Relaxed crystal structures

CaP2O6 (P21/c), relaxed in r2SCAN:
{"group": "P2_1/c", "cell": {"a": 7.002, "b": 7.732, "c": 16.988, "beta": 90.39}, "sites": [["Ca", "4e", 0.0174, 0.1348, 0.3282], ["Ca", "4e", 0.4759, 0.6132, 0.1035], ["P", "4e", 0.1403, 0.1996, 0.537], ["P", "4e", 0.2187, 0.0085, 0.145], ["P", "4e", 0.2673, 0.7138, 0.9115], ["P", "4e", 0.3717, 0.5004, 0.3051], ["O", "4e", 0.0579, 0.0658, 0.1952], ["O", "4e", 0.0819, 0.7417, 0.9626], ["O", "4e", 0.1797, 0.0548, 0.5931], ["O", "4e", 0.1948, 0.1782, 0.4531], ["O", "4e", 0.2231, 0.676, 0.6187], ["O", "4e", 0.2334, 0.1234, 0.0669], ["O", "4e", 0.24, 0.5928, 0.8436], ["O", "4e", 0.2977, 0.5926, 0.3835], ["O", "4e", 0.2994, 0.5802, 0.2312], ["O", "4e", 0.3427, 0.1886, 0.8182], ["O", "4e", 0.4084, 0.0543, 0.1916], ["O", "4e", 0.4254, 0.661, 0.9662]]}
